Relaxed point defects in CdSnP2 (I-42d)

Each is one defect in a periodic cell, named by the atoms that it adds and removes. Nearby atoms may have rearranged, and its site needn't be the most stable one. Unless it was free, the lattice is the bulk crystal's, which may come from another functional.

One Cd vacancy (Cd15P32Sn16), relaxed in r2SCAN+rVV10:
63
Lattice="-11.8193 0 0 0 -11.8193 0 17.7289 17.7289 11.5524" pbc="T T T"
Sn -8.923 -8.915 0.031
Cd -5.91 -5.91 0
Sn -2.896 -2.905 0.031
Cd -5.91 0 0.008
P -1.388 -1.291 1.238
P 1.388 1.291 1.238
P -7.445 -7.398 1.437
P -1.509 -7.405 1.442
P -4.374 -4.421 1.437
P 1.509 -4.414 1.442
P -7.438 -1.477 1.452
P -4.382 1.477 1.452
Cd -0.062 -2.854 2.785
Sn -2.901 -0.05 2.828
Sn 2.901 0.05 2.828
Cd 0.062 2.854 2.785
Sn -2.938 -5.91 2.882
Sn 2.938 -5.91 2.882
Cd -5.909 -2.953 2.885
Cd -5.91 2.953 2.885
P 4.428 -4.477 4.331
P -1.455 -4.44 4.307
P -4.417 -1.437 4.325
P 1.475 -1.436 4.307
P -1.475 1.436 4.307
P 4.417 1.437 4.325
P 1.455 4.44 4.307
P -4.428 4.477 4.331
Cd 2.941 -2.949 5.771
Sn 0 0 5.761
Sn 5.91 0 5.776
Cd -2.941 2.949 5.771
Cd 2.96 2.968 5.782
Sn 0 5.91 5.776
Sn 5.91 5.91 5.792
Cd 8.859 8.851 5.782
P 1.433 1.481 7.221
P 7.347 1.492 7.228
P 4.473 4.435 7.245
P 10.35 4.455 7.246
P 1.469 7.364 7.246
P 7.346 7.384 7.245
P 4.472 10.327 7.228
P 10.386 10.338 7.221
Sn 5.96 3.008 8.724
Sn 11.819 2.972 8.67
Sn 5.859 8.811 8.724
Sn 11.819 8.848 8.67
Cd 2.956 11.819 8.667
Cd 8.863 11.82 8.667
Cd 8.764 5.848 8.768
Cd 3.056 5.972 8.768
P 13.315 4.401 10.111
P 10.323 7.419 10.111
P 7.387 10.291 10.1
P 13.308 10.284 10.115
P 4.432 13.347 10.1
P 10.331 13.355 10.115
P 7.201 4.521 10.314
P 4.618 7.298 10.314
Sn 14.824 8.806 11.521
Cd 5.91 11.819 11.545
Sn 8.814 14.833 11.521
